Relaxed structures from a DFT study of an adlayer of CHC on Co/Si-terminated CoSi(100)

They can include metastable forms and reference structures, such as a clean host or a free molecule. Learned potentials proposed many of the starting structures, and made any amorphous part.

A slab (22 C, 48 Co, 11 H and 48 Si atoms), relaxed in rev-vdW-DF2 with the first 48 atoms held:
129
Lattice="12.4992 0 0 -3.1248 9.3744 0 0 0 25" pbc="T T F"
Co 0 2.219 6
Co 6.25 2.219 6
Co 3.125 5.344 6
Co 9.374 5.344 6
Co 0 8.469 6
Co 6.25 8.469 6
Si 0.983 0 6.055
Si 7.232 0 6.055
Si 4.107 3.125 6.055
Si 10.357 3.125 6.055
Si 0.983 6.25 6.055
Si 7.232 6.25 6.055
Si 4.687 0.58 6.874
Si 10.937 0.58 6.874
Co 2.468 1.562 6.929
Co 8.718 1.562 6.929
Si 1.562 3.704 6.874
Si 7.812 3.704 6.874
Co -0.657 4.687 6.929
Co 5.593 4.687 6.929
Si -1.562 6.829 6.874
Si 4.687 6.829 6.874
Co 2.468 7.812 6.929
Co 8.718 7.812 6.929
Co 4.687 2.468 8.21
Co 10.937 2.468 8.21
Co 1.562 5.593 8.21
Co 7.812 5.593 8.21
Co -1.562 8.718 8.21
Co 4.687 8.718 8.21
Si 0.58 1.562 8.264
Si 6.829 1.562 8.264
Si 3.704 4.687 8.264
Si 9.954 4.687 8.264
Si 0.58 7.812 8.264
Si 6.829 7.812 8.264
Co 5.344 0 9.139
Co 11.594 0 9.139
Si 3.125 0.983 9.084
Si 9.374 0.983 9.084
Co 2.219 3.125 9.139
Co 8.469 3.125 9.139
Si 0 4.107 9.084
Si 6.25 4.107 9.084
Co -0.906 6.25 9.139
Co 5.344 6.25 9.139
Si 3.125 7.232 9.084
Si 9.374 7.232 9.084
Co 6.265 2.198 10.415
Co 0.005 2.252 10.419
Co 3.116 5.341 10.449
Co -0.029 8.486 10.382
Co 6.27 8.461 10.39
Si 0.955 0.04 10.503
Si 4.112 3.118 10.484
Si 10.359 3.171 10.504
Co 9.391 5.335 10.454
Si 0.978 6.244 10.523
Si 7.254 6.25 10.489
Si 4.122 9.359 10.487
Si 4.7 0.562 11.235
Si 10.913 0.592 11.245
Co 2.457 1.595 11.348
Si 1.548 3.745 11.314
Si 7.822 3.655 11.3
Si 4.737 6.771 11.285
Si -1.607 6.884 11.318
Co 8.737 7.829 11.266
Co 8.719 1.53 11.351
Co 5.6 4.642 11.357
Co -0.604 4.699 11.372
Co 2.472 7.833 11.384
Si 0.421 8.066 12.53
Co 4.755 2.289 12.588
Co 10.973 2.466 12.595
Co 7.847 5.535 12.61
Co 4.834 8.556 12.561
Si 3.769 4.739 12.737
Co -1.636 8.856 12.717
Si 6.855 1.495 12.807
Si 0.584 1.725 12.78
Si 10.006 4.997 12.808
Co 1.726 5.681 12.752
Si 6.996 7.879 12.798
Co 11.582 0.122 13.359
Co -0.775 6.359 13.439
Co 8.435 3.016 13.53
Si 9.461 0.938 13.594
Si 3.038 0.999 13.588
Co 2.163 3.137 13.574
Si 6.358 3.979 13.556
Co 5.505 6.106 13.59
Si 3.314 7.142 13.629
Si 0.125 4.217 13.68
Co 1.991 8.915 13.924
C 10.113 3.533 14.022
C 1.1 7.118 14.018
C 6.937 0.05 14.073
C 3.899 3.259 14.07
C 7.243 6.582 14.147
C -2.804 8.436 14.312
C 0.698 0.35 14.461
C 5.113 9.246 14.536
C 5.139 3.005 14.568
C 11.335 3.236 14.579
C 0.745 5.958 14.658
C 8.334 5.978 14.731
Si 10.046 6.754 14.888
C 4.119 6.463 15.133
C 3.707 0.445 15.202
H 1.099 0.919 15.307
H 5.401 8.535 15.317
H 5.401 2.325 15.384
H 11.505 2.518 15.388
C 8.109 2.898 15.352
C 1.802 3.153 15.39
H 8.167 5.1 15.375
H 1.071 5.606 15.644
C 5.125 5.857 15.594
C 1.521 9.276 15.85
H 5.689 5.405 16.397
C 7.952 2.84 16.569
C 1.636 3.129 16.606
C -1.935 6.653 16.638
H 2.018 9.013 16.773
H 7.806 2.754 17.627
H 1.456 3.109 17.662
C -1.513 6.538 17.774
H -1.158 6.444 18.781

A slab (22 C, 48 Co, 11 H and 48 Si atoms), relaxed in rev-vdW-DF2 with the first 48 atoms held:
129
Lattice="12.4992 0 0 -3.1248 9.3744 0 0 0 25" pbc="T T F"
Co 0 2.219 6
Co 6.25 2.219 6
Co 3.125 5.344 6
Co 9.374 5.344 6
Co 0 8.469 6
Co 6.25 8.469 6
Si 0.983 0 6.055
Si 7.232 0 6.055
Si 4.107 3.125 6.055
Si 10.357 3.125 6.055
Si 0.983 6.25 6.055
Si 7.232 6.25 6.055
Si 4.687 0.58 6.874
Si 10.937 0.58 6.874
Co 2.468 1.562 6.929
Co 8.718 1.562 6.929
Si 1.562 3.704 6.874
Si 7.812 3.704 6.874
Co -0.657 4.687 6.929
Co 5.593 4.687 6.929
Si -1.562 6.829 6.874
Si 4.687 6.829 6.874
Co 2.468 7.812 6.929
Co 8.718 7.812 6.929
Co 4.687 2.468 8.21
Co 10.937 2.468 8.21
Co 1.562 5.593 8.21
Co 7.812 5.593 8.21
Co -1.562 8.718 8.21
Co 4.687 8.718 8.21
Si 0.58 1.562 8.264
Si 6.829 1.562 8.264
Si 3.704 4.687 8.264
Si 9.954 4.687 8.264
Si 0.58 7.812 8.264
Si 6.829 7.812 8.264
Co 5.344 0 9.139
Co 11.594 0 9.139
Si 3.125 0.983 9.084
Si 9.374 0.983 9.084
Co 2.219 3.125 9.139
Co 8.469 3.125 9.139
Si 0 4.107 9.084
Si 6.25 4.107 9.084
Co -0.906 6.25 9.139
Co 5.344 6.25 9.139
Si 3.125 7.232 9.084
Si 9.374 7.232 9.084
Co -0.005 2.238 10.403
Co 6.257 2.202 10.425
Co 9.39 5.341 10.449
Co -0.024 8.472 10.373
Co 6.264 8.468 10.394
Si 0.954 0.013 10.505
Si 4.112 3.116 10.502
Si 10.352 3.173 10.502
Co 3.127 5.335 10.453
Si 0.982 6.238 10.528
Si 7.254 6.253 10.481
Si 4.115 9.367 10.492
Si 4.696 0.556 11.243
Si 10.915 0.599 11.26
Co 2.472 1.55 11.319
Si 1.56 3.704 11.32
Si 7.814 3.666 11.308
Si 4.738 6.774 11.295
Si -1.609 6.889 11.313
Co 8.726 7.84 11.26
Co 8.71 1.542 11.357
Co -0.591 4.676 11.352
Co 5.612 4.652 11.375
Co 2.474 7.831 11.383
Si 0.386 8.113 12.542
Co 4.702 2.271 12.617
Co 10.962 2.475 12.588
Co 7.873 5.568 12.596
Co 4.813 8.578 12.567
Si 0.562 1.66 12.66
Co 1.757 5.635 12.722
Si 6.965 7.935 12.731
Si 6.833 1.532 12.81
Si 3.791 4.723 12.764
Si 10.021 5.021 12.806
Co -1.71 8.807 12.768
Co 11.572 0.135 13.448
Co -0.707 6.329 13.365
Co 8.439 3.047 13.526
Si 9.453 0.968 13.627
Co 2.147 3.015 13.581
Si 6.382 4.01 13.635
Co 5.562 6.126 13.608
Si 3.324 7.121 13.621
Si 2.91 0.912 13.7
Si 0.156 4.177 13.662
Co 1.995 8.898 13.911
C 10.116 3.564 14.021
C 1.125 7.085 13.958
C 6.918 0.091 14.073
C 3.89 3.312 14.078
C 7.322 6.703 14.089
C -2.626 8.745 14.547
C 5.09 9.288 14.549
C 5.126 3.004 14.575
C 11.333 3.267 14.579
C 0.805 5.903 14.598
C 8.478 6.176 14.622
Si -2.273 6.944 14.804
C 4.149 6.471 15.129
C 12.198 0.209 15.194
C 3.721 0.363 15.24
C 8.069 3.086 15.342
H 8.377 5.33 15.324
H 5.366 8.568 15.326
H 5.353 2.312 15.39
H 11.498 2.565 15.398
C 1.744 2.95 15.382
H 1.133 5.574 15.592
C 5.179 5.912 15.602
C 1.577 9.22 15.849
H 12.031 0.567 16.209
H 5.75 5.496 16.421
C -1.782 6.613 16.541
C 1.555 2.908 16.594
C 7.894 3.14 16.558
H 2.103 8.961 16.756
H 1.375 2.861 17.649
H 7.724 3.147 17.616
C -1.386 6.356 17.664
H -1.049 6.134 18.656

A slab (24 C, 48 Co, 12 H and 48 Si atoms), relaxed in rev-vdW-DF2 with the first 48 atoms held:
132
Lattice="12.4992 0 0 -3.1248 9.3744 0 0 0 25" pbc="T T F"
Co 0 2.219 6
Co 6.25 2.219 6
Co 3.125 5.344 6
Co 9.374 5.344 6
Co 0 8.469 6
Co 6.25 8.469 6
Si 0.983 0 6.055
Si 7.232 0 6.055
Si 4.107 3.125 6.055
Si 10.357 3.125 6.055
Si 0.983 6.25 6.055
Si 7.232 6.25 6.055
Si 4.687 0.58 6.874
Si 10.937 0.58 6.874
Co 2.468 1.562 6.929
Co 8.718 1.562 6.929
Si 1.562 3.704 6.874
Si 7.812 3.704 6.874
Co -0.657 4.687 6.929
Co 5.593 4.687 6.929
Si -1.562 6.829 6.874
Si 4.687 6.829 6.874
Co 2.468 7.812 6.929
Co 8.718 7.812 6.929
Co 4.687 2.468 8.21
Co 10.937 2.468 8.21
Co 1.562 5.593 8.21
Co 7.812 5.593 8.21
Co -1.562 8.718 8.21
Co 4.687 8.718 8.21
Si 0.58 1.562 8.264
Si 6.829 1.562 8.264
Si 3.704 4.687 8.264
Si 9.954 4.687 8.264
Si 0.58 7.812 8.264
Si 6.829 7.812 8.264
Co 5.344 0 9.139
Co 11.594 0 9.139
Si 3.125 0.983 9.084
Si 9.374 0.983 9.084
Co 2.219 3.125 9.139
Co 8.469 3.125 9.139
Si 0 4.107 9.084
Si 6.25 4.107 9.084
Co -0.906 6.25 9.139
Co 5.344 6.25 9.139
Si 3.125 7.232 9.084
Si 9.374 7.232 9.084
Co 6.268 2.194 10.418
Co 0 2.251 10.418
Co 3.117 5.337 10.447
Co -0.034 8.484 10.369
Co 6.284 8.469 10.393
Si 0.952 0.041 10.484
Si 4.112 3.115 10.484
Si 10.357 3.16 10.511
Co 9.39 5.333 10.455
Si 0.981 6.244 10.514
Si 7.258 6.251 10.492
Si 4.132 9.362 10.482
Si 4.695 0.558 11.236
Si 10.921 0.572 11.312
Co 2.45 1.584 11.343
Si 7.835 3.642 11.308
Si 1.546 3.74 11.313
Si 4.742 6.763 11.281
Si -1.616 6.883 11.31
Co 8.726 7.844 11.269
Co 8.732 1.526 11.356
Co 5.608 4.635 11.356
Co -0.603 4.702 11.368
Co 2.476 7.833 11.373
Si 0.401 8.063 12.501
Co 4.87 8.548 12.535
Co 4.746 2.288 12.584
Co 10.956 2.441 12.6
Co 7.848 5.518 12.61
Si 3.769 4.738 12.731
Co 1.731 5.695 12.736
Co -1.655 8.852 12.699
Si 6.857 1.495 12.779
Si 0.562 1.724 12.754
Si 10.007 4.991 12.802
Si 7.019 7.88 12.81
Co -0.793 6.374 13.437
Co 11.622 0.107 13.565
Si 3.009 0.993 13.608
Co 8.448 2.986 13.572
Co 2.16 3.122 13.561
Si 6.363 3.966 13.555
Co 5.507 6.103 13.575
Si 3.319 7.168 13.599
Si 0.146 4.244 13.65
Si 9.471 0.969 13.791
Co 1.949 8.912 13.885
C 6.897 0.025 13.998
C 10.13 3.546 14.028
C 1.083 7.127 13.997
C 3.896 3.28 14.057
C 7.244 6.569 14.142
C -2.652 8.344 14.345
C 0.912 0.24 14.47
C 5.049 9.22 14.511
C 5.13 3.005 14.56
C 11.371 3.273 14.555
C 0.747 5.963 14.636
C 8.311 5.953 14.753
Si 10.044 6.652 14.937
C 4.108 6.477 15.107
C 3.732 0.453 15.206
C 10.852 0.407 15.263
H 1.185 0.865 15.328
H 5.297 8.511 15.306
H 5.379 2.329 15.381
H 11.574 2.573 15.367
C 8.058 2.891 15.38
C 1.797 3.125 15.376
H 8.111 5.084 15.4
H 1.064 5.623 15.63
C 5.1 5.848 15.57
C 1.553 9.271 15.83
H 5.646 5.383 16.378
C 10.643 0.547 16.468
C 7.846 2.851 16.59
C 1.627 3.091 16.592
C -1.924 6.452 16.671
H 2.081 9.002 16.734
H 10.396 0.692 17.501
H 7.65 2.793 17.642
H 1.442 3.058 17.646
C -1.496 6.259 17.795
H -1.132 6.097 18.79

A slab (24 C, 48 Co, 12 H and 48 Si atoms), relaxed in rev-vdW-DF2 with the first 48 atoms held:
132
Lattice="12.4992 0 0 -3.1248 9.3744 0 0 0 25" pbc="T T F"
Co 0 2.219 6
Co 6.25 2.219 6
Co 3.125 5.344 6
Co 9.374 5.344 6
Co 0 8.469 6
Co 6.25 8.469 6
Si 0.983 0 6.055
Si 7.232 0 6.055
Si 4.107 3.125 6.055
Si 10.357 3.125 6.055
Si 0.983 6.25 6.055
Si 7.232 6.25 6.055
Si 4.687 0.58 6.874
Si 10.937 0.58 6.874
Co 2.468 1.562 6.929
Co 8.718 1.562 6.929
Si 1.562 3.704 6.874
Si 7.812 3.704 6.874
Co -0.657 4.687 6.929
Co 5.593 4.687 6.929
Si -1.562 6.829 6.874
Si 4.687 6.829 6.874
Co 2.468 7.812 6.929
Co 8.718 7.812 6.929
Co 4.687 2.468 8.21
Co 10.937 2.468 8.21
Co 1.562 5.593 8.21
Co 7.812 5.593 8.21
Co -1.562 8.718 8.21
Co 4.687 8.718 8.21
Si 0.58 1.562 8.264
Si 6.829 1.562 8.264
Si 3.704 4.687 8.264
Si 9.954 4.687 8.264
Si 0.58 7.812 8.264
Si 6.829 7.812 8.264
Co 5.344 0 9.139
Co 11.594 0 9.139
Si 3.125 0.983 9.084
Si 9.374 0.983 9.084
Co 2.219 3.125 9.139
Co 8.469 3.125 9.139
Si 0 4.107 9.084
Si 6.25 4.107 9.084
Co -0.906 6.25 9.139
Co 5.344 6.25 9.139
Si 3.125 7.232 9.084
Si 9.374 7.232 9.084
Co -0.003 2.245 10.41
Co 6.27 2.193 10.416
Co 3.129 5.35 10.415
Co -0.018 8.476 10.405
Co 6.281 8.474 10.399
Si 0.967 0.024 10.484
Si 4.121 3.117 10.469
Si 10.354 3.158 10.507
Co 9.392 5.345 10.454
Si 0.976 6.262 10.488
Si 7.252 6.26 10.494
Si 4.128 9.362 10.486
Si 4.681 0.548 11.27
Si 10.931 0.579 11.303
Co 2.458 1.587 11.323
Si 1.547 3.715 11.261
Si 7.836 3.663 11.296
Co 5.604 4.645 11.345
Si 4.716 6.78 11.302
Si -1.592 6.875 11.344
Co 8.735 7.841 11.278
Co 8.75 1.536 11.354
Co -0.649 4.708 11.364
Co 2.483 7.806 11.405
Co 4.846 8.582 12.544
Co 4.763 2.352 12.575
Co 11.001 2.455 12.603
Co 7.853 5.529 12.606
Co 1.659 5.555 12.595
Si 0.505 7.935 12.622
Si 6.876 1.57 12.73
Si 0.599 1.693 12.74
Si 3.753 4.76 12.697
Co -1.58 8.828 12.673
Si 10 4.992 12.827
Si 6.995 7.901 12.798
Co 11.639 0.106 13.532
Si 3.035 0.991 13.546
Si 6.343 4.008 13.543
Co 8.439 3.025 13.576
Co 2.178 3.138 13.552
Si 0.124 4.135 13.585
Co 5.457 6.14 13.566
Co -0.752 6.291 13.569
Co 2.072 9.257 13.626
Si 2.88 7.19 13.737
Si 9.502 1 13.768
C 6.977 0.095 13.99
C 10.125 3.527 14.045
C 3.881 3.269 14.084
C 7.194 6.571 14.122
C 1.193 6.35 14.297
C -2.629 8.339 14.278
C 0.943 0.237 14.419
C 5.101 9.242 14.506
C 5.122 3.055 14.581
C 11.359 3.249 14.58
C 8.271 5.961 14.725
C 4.029 6.563 15.004
Si 9.989 6.676 14.971
C 3.815 0.41 15.099
C 10.893 0.378 15.244
C 0.26 6.276 15.218
H 1.227 0.833 15.294
H 5.332 8.553 15.321
H 5.397 2.385 15.398
H 11.565 2.557 15.4
C 8.051 2.891 15.381
C 1.775 3.219 15.357
H 8.076 5.091 15.374
C 5.023 5.971 15.513
C 1.677 9.198 15.622
H 0.147 6.282 16.299
H 5.545 5.577 16.374
C 10.698 0.492 16.454
H 2.238 8.824 16.465
C 7.846 2.824 16.591
C 1.605 3.205 16.573
C 10.221 6.632 16.79
H 10.462 0.617 17.492
H 7.646 2.745 17.641
H 1.409 3.207 17.625
C -2.124 6.572 17.996
H -2.002 6.53 19.06

A slab (48 Co and 48 Si atoms), relaxed in rev-vdW-DF2 with the first 48 atoms held:
96
Lattice="12.4992 0 0 -3.1248 9.3744 0 0 0 25" pbc="T T F"
Co 0 2.219 6
Co 6.25 2.219 6
Co 3.125 5.344 6
Co 9.374 5.344 6
Co 0 8.469 6
Co 6.25 8.469 6
Si 0.983 0 6.055
Si 7.232 0 6.055
Si 4.107 3.125 6.055
Si 10.357 3.125 6.055
Si 0.983 6.25 6.055
Si 7.232 6.25 6.055
Si 4.687 0.58 6.874
Si 10.937 0.58 6.874
Co 2.468 1.562 6.929
Co 8.718 1.562 6.929
Si 1.562 3.704 6.874
Si 7.812 3.704 6.874
Co -0.657 4.687 6.929
Co 5.593 4.687 6.929
Si -1.562 6.829 6.874
Si 4.687 6.829 6.874
Co 2.468 7.812 6.929
Co 8.718 7.812 6.929
Co 4.687 2.468 8.21
Co 10.937 2.468 8.21
Co 1.562 5.593 8.21
Co 7.812 5.593 8.21
Co -1.562 8.718 8.21
Co 4.687 8.718 8.21
Si 0.58 1.562 8.264
Si 6.829 1.562 8.264
Si 3.704 4.687 8.264
Si 9.954 4.687 8.264
Si 0.58 7.812 8.264
Si 6.829 7.812 8.264
Co 5.344 0 9.139
Co 11.594 0 9.139
Si 3.125 0.983 9.084
Si 9.374 0.983 9.084
Co 2.219 3.125 9.139
Co 8.469 3.125 9.139
Si 0 4.107 9.084
Si 6.25 4.107 9.084
Co -0.906 6.25 9.139
Co 5.344 6.25 9.139
Si 3.125 7.232 9.084
Si 9.374 7.232 9.084
Co 0.012 2.216 10.426
Co 6.262 2.216 10.426
Co 3.137 5.341 10.426
Co 9.387 5.341 10.426
Co 0.012 8.466 10.426
Co 6.262 8.466 10.426
Si 4.108 3.123 10.493
Si 10.358 3.123 10.492
Si 0.984 6.248 10.492
Si 7.233 6.248 10.493
Si -2.141 9.373 10.493
Si 4.109 9.373 10.493
Si 4.694 0.571 11.304
Si 10.944 0.57 11.304
Co 2.486 1.536 11.312
Co 8.735 1.537 11.312
Si 1.569 3.695 11.304
Si 7.819 3.695 11.304
Co -0.639 4.661 11.312
Co 5.611 4.661 11.312
Si -1.556 6.82 11.304
Si 4.694 6.82 11.304
Co 2.486 7.786 11.312
Co 8.735 7.786 11.312
Co 4.735 2.49 12.611
Co 10.985 2.49 12.61
Co 1.61 5.615 12.61
Co 7.86 5.615 12.611
Co -1.515 8.74 12.611
Co 4.735 8.74 12.61
Si 0.609 1.544 12.838
Si 6.859 1.545 12.838
Si 3.734 4.669 12.837
Si 9.984 4.67 12.838
Si 0.609 7.795 12.838
Si 6.859 7.793 12.839
Co 2.213 3.072 13.408
Co 8.463 3.074 13.408
Co -0.911 6.198 13.408
Co 5.338 6.198 13.409
Co 2.214 9.323 13.408
Co 8.463 9.322 13.409
Si 3.224 0.948 13.476
Si 9.473 0.948 13.475
Si 0.099 4.072 13.475
Si 6.349 4.072 13.475
Si 3.224 7.197 13.476
Si 9.473 7.197 13.475
